Relaxed structures: R-3m NaErS2(10-11) on P63/mmc MoTe2(0001)

4 cells of NaErS2(10-11) on 10 of MoTe2(0001), with [01-1-1] along [11-20]; the film is strained by +5.0% and −0.3% in the plane and −1.3% along its normal. The learned potential PET-MAD placed the film on the substrate, for up to three pairs of terminations. DFT then relaxed up to 6 Å on each side of the interface, with the rest of the substrate held and the rest of the film rigid, and the same atoms of each slab alone.

The interface (24 Er, 40 Mo, 24 Na, 48 S and 80 Te atoms), relaxed in r2SCAN+rVV10:
216
Lattice="-7.0916 0 0 -1.7729 -15.3538 0 0 0 60.48" pbc="T T F"
Te -7.097 -14.33 6.801
Te -3.551 -14.33 6.801
Te -5.324 -11.259 6.801
Te -1.778 -11.259 6.801
Te -7.097 -8.189 6.801
Te -3.551 -8.189 6.801
Te -5.324 -5.118 6.801
Te -1.778 -5.118 6.801
Te -7.097 -2.047 6.801
Te -3.551 -2.047 6.801
Mo -5.326 -13.306 8.591
Mo -1.78 -13.306 8.591
Mo -7.099 -10.235 8.591
Mo -3.553 -10.235 8.591
Mo -5.326 -7.164 8.591
Mo -1.78 -7.164 8.591
Mo -7.099 -4.094 8.591
Mo -3.553 -4.094 8.591
Mo -5.326 -1.023 8.591
Mo -1.78 -1.023 8.591
Te -7.098 -14.33 10.384
Te -3.552 -14.33 10.384
Te -5.325 -11.26 10.384
Te -1.779 -11.26 10.384
Te -7.098 -8.189 10.384
Te -3.552 -8.189 10.384
Te -5.325 -5.118 10.384
Te -1.779 -5.118 10.384
Te -7.097 -2.047 10.384
Te -3.552 -2.047 10.384
Te -5.319 -13.307 13.862
Te -1.773 -13.307 13.862
Te -7.092 -10.236 13.862
Te -3.546 -10.236 13.862
Te -5.319 -7.165 13.862
Te -1.773 -7.165 13.862
Te -7.092 -4.094 13.862
Te -3.546 -4.094 13.862
Te -5.319 -1.024 13.862
Te -1.773 -1.024 13.862
Mo -7.092 -14.33 15.658
Mo -3.546 -14.33 15.658
Mo -5.319 -11.259 15.658
Mo -1.773 -11.259 15.658
Mo -7.092 -8.189 15.658
Mo -3.546 -8.189 15.658
Mo -5.319 -5.118 15.658
Mo -1.773 -5.118 15.658
Mo -7.092 -2.047 15.658
Mo -3.546 -2.047 15.658
Te -5.319 -13.307 17.453
Te -1.773 -13.307 17.453
Te -7.092 -10.236 17.453
Te -3.546 -10.236 17.453
Te -5.319 -7.165 17.453
Te -1.773 -7.165 17.453
Te -7.092 -4.094 17.453
Te -3.546 -4.094 17.453
Te -5.319 -1.024 17.453
Te -1.773 -1.024 17.453
Te -7.092 -14.33 20.982
Te -3.546 -14.33 20.982
Te -5.319 -11.259 20.982
Te -1.773 -11.259 20.982
Te -7.092 -8.189 20.982
Te -3.546 -8.189 20.982
Te -5.319 -5.118 20.982
Te -1.773 -5.118 20.982
Te -7.092 -2.047 20.982
Te -3.546 -2.047 20.982
Mo -5.319 -13.307 22.777
Mo -1.773 -13.307 22.777
Mo -7.092 -10.236 22.777
Mo -3.546 -10.236 22.777
Mo -5.319 -7.165 22.777
Mo -1.773 -7.165 22.777
Mo -7.092 -4.094 22.777
Mo -3.546 -4.094 22.777
Mo -5.319 -1.024 22.777
Mo -1.773 -1.024 22.777
Te -7.092 -14.33 24.573
Te -3.546 -14.33 24.573
Te -5.319 -11.259 24.573
Te -1.773 -11.259 24.573
Te -7.092 -8.189 24.573
Te -3.546 -8.189 24.573
Te -5.319 -5.118 24.573
Te -1.773 -5.118 24.573
Te -7.092 -2.047 24.573
Te -3.546 -2.047 24.573
Te -5.316 -13.299 28.02
Te -1.758 -13.287 28.027
Te -5.315 -1.011 28.026
Te -1.781 -1.03 28.024
Te -7.093 -10.219 28.062
Te -3.537 -10.22 28.059
Te -5.322 -7.166 28.074
Te -1.782 -7.152 28.078
Te -7.101 -4.117 28.055
Te -3.559 -4.095 28.063
Mo -7.085 -14.318 29.828
Mo -3.533 -14.32 29.8
Mo -5.309 -11.271 29.828
Mo -1.772 -11.266 29.849
Mo -7.085 -2.045 29.801
Mo -3.562 -2.034 29.837
Mo -7.1 -8.172 29.871
Mo -3.55 -8.181 29.869
Mo -5.324 -5.12 29.861
Mo -1.792 -5.103 29.872
Te -5.291 -13.322 31.617
Te -1.775 -13.321 31.63
Te -7.082 -10.249 31.61
Te -3.548 -10.247 31.641
Te -7.093 -4.069 31.635
Te -5.342 -1.009 31.621
Te -1.758 -1.005 31.582
Te -5.322 -7.162 31.676
Te -1.786 -7.145 31.67
Te -3.573 -4.061 31.651
Na -5.496 -10.065 34.377
Na -1.049 -2.412 34.369
S -6.558 -12.525 34.875
S -7.867 -8.782 34.898
S -2.064 -4.863 34.917
S -3.421 -1.104 34.895
Er -7.147 -14.917 35.796
Er -1.491 -11.143 35.841
Er -2.712 -7.232 35.803
Er -4.115 -3.471 35.827
S -2.422 -13.611 36.522
S -3.806 -9.717 36.505
S -5.072 -5.928 36.515
S -6.449 -2.046 36.492
Na -4.992 -12.246 37.248
Na -6.394 -8.314 37.291
Na -0.535 -4.575 37.261
Na -1.956 -0.643 37.289
S -6.303 -14.645 38.231
S -7.663 -10.799 38.239
S -1.87 -6.972 38.24
S -3.228 -3.121 38.24
Er -8.581 -13.265 39.013
Er -2.826 -9.421 39.028
Er -4.144 -5.586 39.012
Er -5.482 -1.745 39.022
S -3.713 -11.883 39.844
S -5.043 -8.045 39.844
S -6.373 -4.206 39.844
S -0.611 -0.368 39.844
Na -4.949 -14.279 40.665
Na -6.279 -10.441 40.665
Na -7.608 -6.602 40.665
Na -1.846 -2.764 40.665
S -7.515 -12.839 41.485
S -1.753 -9.001 41.485
S -3.083 -5.162 41.485
S -4.413 -1.324 41.485
Er -8.443 -15.322 42.312
Er -2.681 -11.484 42.312
Er -4.011 -7.645 42.312
Er -5.341 -3.807 42.312
S -3.606 -13.969 43.14
S -4.936 -10.131 43.14
S -6.266 -6.292 43.14
S -0.504 -2.454 43.14
Na -6.171 -12.526 43.961
Na -7.501 -8.688 43.961
Na -1.739 -4.849 43.961
Na -3.069 -1.011 43.961
S -7.408 -14.925 44.781
S -1.646 -11.087 44.781
S -2.976 -7.248 44.781
S -4.306 -3.41 44.781
Er -2.574 -13.57 45.608
Er -3.904 -9.731 45.608
Er -5.234 -5.893 45.608
Er -6.563 -2.054 45.608
S -4.829 -12.216 46.435
S -6.159 -8.378 46.435
S -7.489 -4.54 46.435
S -1.726 -0.701 46.435
Na -6.064 -14.612 47.256
Na -7.394 -10.774 47.256
Na -1.632 -6.935 47.256
Na -2.962 -3.097 47.256
S -1.539 -13.172 48.076
S -2.869 -9.334 48.076
S -4.199 -5.495 48.076
S -5.528 -1.657 48.076
Er -3.768 -11.797 48.937
Er -5.113 -7.953 48.939
Er -6.427 -4.12 48.937
Er -0.681 -0.276 48.939
S -4.758 -14.255 49.727
S -6.056 -10.431 49.724
S -7.418 -6.578 49.727
S -1.623 -2.753 49.724
Na -7.306 -12.894 50.688
Na -1.594 -8.998 50.705
Na -2.873 -5.217 50.688
Na -4.253 -1.321 50.705
S -8.612 -15.284 51.454
S -2.78 -11.505 51.508
S -4.179 -7.607 51.454
S -5.439 -3.827 51.508
Er -3.921 -14.001 52.21
Er -5.13 -10.078 52.164
Er -6.58 -6.324 52.21
Er -0.698 -2.401 52.164
S -5.835 -12.434 53.178
S -7.174 -8.702 53.161
S -1.403 -4.757 53.178
S -2.741 -1.025 53.161
Na -8.146 -11.145 53.662
Na -3.714 -3.468 53.662

The strained slab of R-3m NaErS2(10-11) alone (24 Er, 24 Na and 48 S atoms), relaxed in r2SCAN+rVV10:
96
Lattice="-7.0916 0 0 -1.7729 -15.3538 0 0 0 33.6" pbc="T T F"
Na -5.587 -10.096 7.133
Na -1.154 -2.419 7.132
S -6.574 -12.539 7.69
S -7.914 -8.805 7.676
S -2.142 -4.862 7.69
S -3.482 -1.128 7.676
Er -7.152 -14.911 8.642
Er -2.719 -7.234 8.642
Er -1.491 -11.152 8.684
Er -4.15 -3.475 8.685
S -3.835 -9.723 9.313
S -6.495 -2.046 9.313
S -2.435 -13.616 9.366
S -5.095 -5.939 9.366
Na -5.012 -12.245 10.069
Na -6.415 -8.33 10.099
Na -0.579 -4.569 10.069
Na -1.982 -0.653 10.1
S -6.321 -14.654 11.076
S -7.687 -10.8 11.085
S -1.888 -6.977 11.076
S -3.255 -3.123 11.085
Er -8.607 -13.272 11.857
Er -2.86 -9.429 11.861
Er -4.175 -5.595 11.857
Er -5.52 -1.752 11.861
S -3.745 -11.89 12.684
S -5.074 -8.052 12.684
S -6.404 -4.213 12.684
S -0.642 -0.375 12.684
Na -4.98 -14.286 13.505
Na -6.31 -10.447 13.505
Na -7.64 -6.609 13.505
Na -1.878 -2.771 13.505
S -7.547 -12.846 14.325
S -1.785 -9.008 14.325
S -3.114 -5.169 14.325
S -4.444 -1.331 14.325
Er -8.475 -15.329 15.153
Er -2.713 -11.491 15.153
Er -4.042 -7.652 15.153
Er -5.372 -3.814 15.153
S -3.638 -13.976 15.98
S -4.967 -10.137 15.98
S -6.297 -6.299 15.98
S -0.535 -2.461 15.98
Na -6.203 -12.533 16.801
Na -7.533 -8.695 16.801
Na -1.771 -4.856 16.801
Na -3.1 -1.018 16.801
S -7.44 -14.932 17.621
S -1.678 -11.093 17.621
S -3.007 -7.255 17.621
S -4.337 -3.416 17.621
Er -2.606 -13.577 18.448
Er -3.935 -9.738 18.448
Er -5.265 -5.9 18.448
Er -6.595 -2.061 18.448
S -4.861 -12.223 19.276
S -6.19 -8.385 19.276
S -7.52 -4.546 19.276
S -1.758 -0.708 19.276
Na -6.096 -14.619 20.097
Na -7.426 -10.781 20.097
Na -1.664 -6.942 20.097
Na -2.993 -3.104 20.097
S -1.571 -13.179 20.917
S -2.9 -9.341 20.917
S -4.23 -5.502 20.917
S -5.56 -1.664 20.917
Er -3.799 -11.804 21.777
Er -5.144 -7.96 21.779
Er -6.459 -4.127 21.777
Er -0.712 -0.282 21.779
S -4.79 -14.262 22.567
S -6.087 -10.437 22.565
S -7.449 -6.585 22.567
S -1.655 -2.76 22.565
Na -7.337 -12.901 23.528
Na -1.625 -9.005 23.545
Na -2.905 -5.224 23.528
Na -4.285 -1.328 23.545
S -8.643 -15.291 24.294
S -2.811 -11.511 24.348
S -4.211 -7.614 24.294
S -5.471 -3.834 24.348
Er -3.952 -14.008 25.05
Er -5.162 -10.085 25.004
Er -6.611 -6.331 25.05
Er -0.729 -2.408 25.004
S -5.867 -12.441 26.018
S -7.205 -8.709 26.001
S -1.434 -4.764 26.018
S -2.773 -1.032 26.001
Na -8.178 -11.151 26.502
Na -3.745 -3.475 26.502
